Relaxed point defects in SnS (Cmcm)

Each is one defect in a periodic cell, named by the atoms that it adds and removes. Nearby atoms may have rearranged, and its site needn't be the most stable one. Unless it was free, the lattice is the bulk crystal's, which may come from another functional.

One interstitial Ge atom (GeS24Sn24, charge +2), loosely relaxed in r2SCAN+rVV10:
49
Lattice="0 -11.5654 0 -6.0933 -5.7827 8.126 -6.0933 -5.7827 -8.126" pbc="T T T"
Ge -5.414 -15.101 -7.112
S -6.057 -12.938 -7.108
S -4.09 -15.384 -5.233
Sn -5.785 -7.179 -5.073
S -8.246 -15.344 -5.032
Sn -7.792 -12.845 -4.999
S -6.165 -9.741 -5.045
Sn -8.295 -10.106 -3.191
S -8.083 -19.133 -3.089
Sn -6.39 -15.909 -3.053
S -4.051 -7.576 -3.127
S -6.025 -13.351 -3.046
Sn -4.33 -10.142 -3.032
Sn -2.192 -4.309 -2.919
Sn -9.689 -18.579 -1.076
S -2.148 -9.545 -1.072
Sn -1.675 -7.046 -1.097
S -4.138 -4.012 -1.08
S -8.156 -15.471 -1.041
Sn -7.816 -12.911 -1.022
S -6.141 -9.636 -1.035
Sn -5.74 -7.064 -1.02
S -10.179 -21.169 -0.862
Sn -3.814 -13.022 -0.946
S -8.012 -19.074 1.016
Sn -10.476 -15.922 1.013
Sn -6.454 -15.946 1.014
S -10.145 -13.359 1.008
S -6.047 -13.4 1.011
Sn -1.382 -10.972 0.999
Sn -8.156 -10.087 1.008
Sn -4.472 -10.06 1.014
S -4.048 -7.528 1.014
Sn -2.491 -4.612 1.009
S -2.068 -2.152 1.012
Sn -3.806 -13.02 2.987
Sn -5.752 -7.074 3.047
Sn -9.693 -18.575 3.108
S -8.159 -15.463 3.069
Sn -7.807 -12.904 3.056
S -6.137 -9.649 3.068
S -4.135 -4.008 3.103
S -8.085 -19.12 5.118
Sn -6.401 -15.915 5.076
S -6.014 -13.356 5.065
Sn -4.323 -10.148 5.057
S -4.047 -7.581 5.147
S -6.162 -9.75 7.074
Sn -5.785 -7.187 7.097

One interstitial Ge atom (GeS24Sn24, charge +4), loosely relaxed in r2SCAN+rVV10:
49
Lattice="0 -11.5654 0 -6.0933 -5.7827 8.126 -6.0933 -5.7827 -8.126" pbc="T T T"
S -6.083 -13.404 -7.122
Sn -6.335 -15.979 -7.046
Sn -3.942 -13.029 -5.21
S -8.174 -15.515 -5.052
Sn -7.896 -12.959 -5.091
S -6.182 -9.73 -5.142
Sn -5.743 -7.129 -5.057
S -4.054 -3.993 -5.023
S -6.068 -13.283 -3.05
S -8.079 -19.163 -3.049
Sn -6.342 -15.881 -3.048
Sn -8.262 -10.158 -3.047
Sn -4.756 -10.175 -3.045
S -4.018 -7.725 -3.049
S -4.054 -3.992 -1.073
Sn -9.808 -18.685 -1.018
S -8.171 -15.51 -1.044
Sn -7.895 -12.955 -1.001
S -10.186 -9.739 -1.043
Sn -1.741 -7.188 -1.008
Sn -5.747 -7.131 -1.035
Sn -3.944 -13.029 -0.883
S -6.186 -9.734 -0.948
S -2.169 -9.735 -0.787
Sn -6.338 -15.982 0.946
Sn -2.191 -4.41 0.862
S -8.132 -19.198 0.99
Sn -10.39 -15.947 0.983
S -10.142 -13.381 0.997
S -6.083 -13.403 1.024
S -2.043 -13.421 1.037
Sn -4.29 -10.158 1.05
S -4.051 -7.592 1.03
Sn -8.274 -10.185 1.172
S -8.254 -15.519 2.818
Sn -7.837 -12.974 3.044
Sn -3.714 -12.905 3.049
Sn -5.822 -7.182 2.997
S -6.205 -9.723 3.078
S -4.092 -3.961 3.07
S -8.125 -18.9 5.078
Ge -8.175 -16.564 5.078
Sn -5.603 -15.731 5.077
S -6.126 -13.311 5.081
Sn -8.326 -10.16 5.077
Sn -4.289 -10.102 5.081
S -4.083 -7.525 5.073
S -6.204 -9.725 7.082
Sn -5.82 -7.184 7.159

One interstitial Ge atom (GeS24Sn24), loosely relaxed in r2SCAN+rVV10:
49
Lattice="0 -11.5654 0 -6.0933 -5.7827 8.126 -6.0933 -5.7827 -8.126" pbc="T T T"
Sn -6.377 -16.28 -7.512
S -5.94 -12.769 -7.383
S -4.226 -15.45 -5.146
S -6.145 -9.739 -5.107
Sn -5.907 -7.151 -5.054
S -8.331 -16.155 -4.694
Sn -7.88 -12.406 -4.499
S -7.939 -19.009 -3.103
Sn -4.319 -10.208 -3.132
S -4.068 -7.662 -3.079
Sn -2.396 -4.336 -3.111
S -6.105 -13.444 -2.983
Sn -6.393 -16.027 -2.928
Sn -8.424 -9.94 -2.928
S -1.994 -9.736 -1.218
Sn -1.697 -7.1 -1.163
Sn -3.698 -12.922 -1.07
Sn -5.774 -7.288 -1.087
S -8.137 -15.531 -0.987
S -6.143 -9.822 -1.022
S -4.057 -3.88 -1.021
S -10.36 -21.192 -0.901
Sn -10.013 -18.616 -0.902
Sn -7.891 -12.96 -0.857
S -10.157 -13.339 0.929
Sn -2.213 -4.364 0.945
S -8.135 -19.14 1.019
Sn -6.384 -15.991 1.004
Sn -10.53 -15.938 1.003
S -6.067 -13.409 1.033
S -1.993 -13.324 1.024
Sn -4.511 -10.387 0.988
S -3.751 -7.905 1.047
Sn -8.541 -10.135 1.061
Ge -1.593 -8.63 2.014
Sn -9.927 -18.699 2.981
S -8.161 -15.498 3.014
Sn -3.751 -12.974 3.01
Sn -7.83 -12.927 3.043
S -6.141 -9.818 3.005
Sn -5.681 -7.284 2.995
S -4.004 -3.962 3.097
Sn -6.344 -15.984 4.938
S -8.075 -19.147 4.965
S -6.065 -13.408 5.013
S -3.908 -7.708 4.969
Sn -4.308 -10.296 5.079
Sn -5.76 -7.222 7.037
S -6.247 -9.721 7.178

One interstitial Ge atom (GeS24Sn24, charge +1, atomic moments summing to 0.7 μB), loosely relaxed in r2SCAN+rVV10:
49
Lattice="0 -11.5654 0 -6.0933 -5.7827 8.126 -6.0933 -5.7827 -8.126" pbc="T T T"
Sn -6.401 -16.227 -7.536
S -5.908 -12.872 -7.364
S -4.187 -15.467 -5.125
S -6.112 -9.734 -5.129
Sn -5.875 -7.148 -5.054
S -8.328 -16.179 -4.698
Sn -7.811 -12.343 -4.492
S -7.951 -19.06 -3.134
Sn -4.325 -10.205 -3.139
S -4.061 -7.652 -3.073
Sn -2.407 -4.368 -3.106
S -6.083 -13.438 -3.001
Sn -6.385 -16.016 -2.925
Sn -8.469 -9.945 -2.91
S -1.999 -9.735 -1.213
Sn -1.68 -7.107 -1.155
Sn -3.678 -12.92 -1.073
S -6.178 -9.798 -1.058
Sn -5.798 -7.26 -1.105
S -8.125 -15.531 -0.999
S -4.071 -3.891 -1.02
S -10.298 -21.225 -0.938
Sn -9.992 -18.622 -0.888
Sn -7.872 -12.967 -0.847
S -10.105 -13.346 0.936
Sn -2.246 -4.368 0.932
S -8.113 -19.165 1.016
Sn -10.522 -15.95 0.995
Sn -6.389 -15.991 1.007
S -6.061 -13.41 1.038
S -2.012 -13.343 1.031
Sn -4.572 -10.397 0.966
S -3.825 -7.895 1.043
Sn -8.506 -10.154 1.083
Ge -1.737 -8.609 2.053
Sn -9.892 -18.71 2.993
S -8.154 -15.5 3.016
Sn -3.778 -12.98 2.992
Sn -7.831 -12.933 3.039
S -6.155 -9.797 3.008
Sn -5.71 -7.256 2.991
S -4.024 -3.984 3.093
Sn -6.354 -15.969 4.917
S -8.048 -19.178 5.002
S -6.058 -13.392 5.028
S -3.931 -7.678 4.984
Sn -4.347 -10.269 5.077
Sn -5.697 -7.188 7.05
S -6.23 -9.659 7.195
